Relaxed surfaces of WTi (Cmmm)

Miller indices refer to the conventional cell with roughly a = 3.2 Å, b = 4.5 Å, c = 4.5 Å. A slab's termination, or an adsorbate's site, needn't be the most stable one. Unless it was free, the lattice is the bulk crystal's, which may come from another functional.

A (010) slab (10 Ti and 10 W atoms), relaxed in r2SCAN:
20
Lattice="4.4878 0 0 0 6.3535 0 0 0 23.7501" pbc="T T F"
Ti 2.244 1.674 7.267
Ti 2.244 4.851 7.267
W 0 0.086 7.59
W 0 3.262 7.59
Ti 2.244 0.086 9.536
Ti 2.244 3.262 9.536
W 0 1.673 9.654
W 0 4.85 9.654
W 0 0.084 11.875
Ti 2.244 1.673 11.875
W 0 3.261 11.875
Ti 2.244 4.849 11.875
W 0 1.672 14.096
W 0 4.849 14.096
Ti 2.244 0.083 14.214
Ti 2.244 3.26 14.214
W 0 0.083 16.16
W 0 3.26 16.16
Ti 2.244 1.671 16.484
Ti 2.244 4.848 16.484

A (111) slab (10 Ti and 10 W atoms), relaxed in r2SCAN:
20
Lattice="5.2541 0 0 -0.9717 5.4759 0 0 0 23.6695" pbc="T T F"
Ti 3.934 0.617 7.394
Ti 3.448 3.355 7.394
W 0.92 2.127 7.5
W 0.434 4.865 7.5
Ti 2.408 1.38 9.57
W -0.466 2.725 9.607
Ti 1.922 4.118 9.57
W -0.952 5.463 9.607
W 3.833 0.68 11.835
Ti 0.963 2.049 11.835
W 3.347 3.418 11.835
Ti 0.477 4.787 11.835
W 2.392 1.373 14.063
Ti -0.481 2.718 14.099
W 1.907 4.111 14.063
Ti -0.967 5.456 14.099
W 1.007 1.972 16.17
W 0.521 4.71 16.17
Ti 3.733 0.744 16.276
Ti 3.247 3.482 16.276

A (001) slab (6 Ti and 6 W atoms), relaxed in r2SCAN with the first 4 atoms held:
12
Lattice="2.7322 0 0 0.8635 5.2381 0 0 0 25.9596" pbc="T T F"
W 0 0 11.858
W 1.798 2.619 11.858
Ti 0.899 1.31 14.102
Ti 2.697 3.929 14.102
W 0 0 7.441
W 1.798 2.619 7.441
Ti 0.899 1.31 9.603
Ti 2.697 3.929 9.603
W 0 0 16.348
W 1.798 2.619 16.348
Ti 0.899 1.31 18.495
Ti 2.697 3.929 18.495

A (110) slab (12 Ti and 12 W atoms), relaxed in r2SCAN:
24
Lattice="2.7322 0 0 0 8.9757 0 0 0 30.4543" pbc="T T F"
W 0.137 0 7.662
Ti 1.818 2.245 8.668
Ti 1.818 6.73 8.668
W 0.952 0 10.045
W 0.95 4.488 10.013
Ti 0.057 2.289 11.277
Ti 0.057 6.687 11.277
W 1.904 0 12.621
W 1.874 4.488 12.627
Ti 0.968 2.254 13.914
Ti 0.968 6.722 13.914
W 0.075 0 15.205
W 0.067 4.488 15.25
Ti 1.906 2.234 16.54
Ti 1.906 6.742 16.54
W 1 0 17.827
W 0.97 4.488 17.834
Ti 0.085 2.199 19.178
Ti 0.085 6.777 19.178
W 1.924 0 20.441
W 1.921 4.488 20.409
Ti 1.056 2.242 21.787
Ti 1.056 6.733 21.787
W 0.005 4.488 22.792

A (011) slab (14 Ti and 14 W atoms), relaxed in r2SCAN:
28
Lattice="6.3535 0 0 3.261 6.359 0 0 0 24.2784" pbc="T T F"
Ti 1.667 1.425 7.381
Ti 4.844 1.425 7.381
W 4.899 4.833 7.626
W 8.076 4.833 7.626
Ti 3.279 3.119 8.899
Ti 6.456 3.119 8.899
W 0.056 0 8.966
W 3.232 0 8.966
Ti 4.881 4.733 10.518
Ti 8.057 4.733 10.518
W 1.659 1.61 10.567
W 4.835 1.61 10.567
Ti 0.042 0.012 12.139
Ti 3.219 0.012 12.139
W 3.261 3.192 12.139
W 6.438 3.192 12.139
W 4.863 4.773 13.711
W 8.04 4.773 13.711
Ti 1.641 1.651 13.76
Ti 4.818 1.651 13.76
W 0.028 0.024 15.313
W 3.205 0.024 15.313
Ti 3.243 3.265 15.38
Ti 6.419 3.265 15.38
W 1.623 1.55 16.652
W 4.799 1.55 16.652
Ti 4.855 4.958 16.898
Ti 8.032 4.958 16.898
